Relaxed surfaces of MnAlGe (P4mm)

Miller indices refer to the conventional cell with roughly a = 2.8 Å, c = 6.0 Å. A slab's termination, or an adsorbate's site, needn't be the most stable one. Unless it was free, the lattice is the bulk crystal's, which may come from another functional.

A (001) slab (3 Al, 3 Ge and 3 Mn atoms, net moment 8.7 μB), relaxed in r2SCAN with the first 3 atoms held:
9
Lattice="2.7762 0 0 0 2.7762 0 0 0 29.5054" pbc="T T F"
Ge 1.388 1.388 13.056
Mn 0 0 14.767
Al 1.388 1.388 16.45
Ge 1.388 1.388 6.907
Mn 0 0 8.79
Al 1.388 1.388 10.531
Ge 1.388 1.388 18.977
Mn 0 0 20.746
Al 1.388 1.388 22.487

A (101) slab (5 Al, 5 Ge and 5 Mn atoms, net moment 13.7 μB), relaxed in r2SCAN with the first 5 atoms held:
15
Lattice="2.7762 0 0 0 6.5347 0 0 0 25.404" pbc="T T F"
Ge 1.388 2.055 10.724
Al 1.388 5.127 12.166
Mn 0 3.014 12.708
Ge 1.388 0.875 13.238
Al 1.388 3.948 14.68
Al 1.388 0.94 7.254
Mn 0 5.418 7.768
Ge 1.388 3.359 7.96
Al 1.388 6.291 9.74
Mn 0 4.15 10.222
Mn 0 1.827 15.214
Ge 1.388 6.198 15.815
Al 1.388 2.815 17.269
Mn 0 0.655 17.865
Ge 1.388 5.113 18.324

A (100) slab (8 Al, 8 Ge and 8 Mn atoms, net moment 22 μB), relaxed in r2SCAN:
24
Lattice="2.7762 0 0 0 11.8314 0 0 0 25.3846" pbc="T T F"
Ge 1.388 4.256 7.101
Al 1.388 1.733 7.262
Mn 0 5.914 8.442
Mn 0 0.102 8.598
Ge 1.388 10.144 9.609
Ge 1.388 4.196 9.917
Al 1.388 7.637 9.883
Al 1.388 1.712 10.007
Mn 0 5.884 11.328
Mn 0 11.829 11.307
Ge 1.388 10.102 12.55
Al 1.388 1.679 12.725
Al 1.388 7.595 12.659
Ge 1.388 4.186 12.834
Mn 0 5.914 14.077
Mn 0 11.8 14.057
Al 1.388 7.628 15.378
Al 1.388 1.721 15.502
Ge 1.388 10.112 15.468
Ge 1.388 4.228 15.776
Mn 0 6.018 16.786
Mn 0 11.83 16.942
Al 1.388 7.649 18.123
Ge 1.388 10.172 18.283

A (102) slab (6 Al, 6 Ge and 6 Mn atoms, net moment 17.1 μB), relaxed in r2SCAN with the first 6 atoms held:
18
Lattice="2.7762 0 0 0 8.1132 0 0 0 24.6996" pbc="T T F"
Ge 1.388 6.443 11.188
Mn 0 0.528 11.347
Al 1.388 2.705 11.487
Ge 1.388 4.543 13.213
Mn 0 6.741 13.372
Al 1.388 0.805 13.511
Ge 1.388 2.186 7.059
Mn 0 4.331 7.22
Al 1.388 6.544 7.349
Ge 1.388 0.29 9.045
Mn 0 2.425 9.352
Al 1.388 4.612 9.45
Ge 1.388 2.581 15.309
Mn 0 4.824 15.349
Al 1.388 7.026 15.587
Ge 1.388 0.734 17.356
Mn 0 2.892 17.562
Al 1.388 5.059 17.571
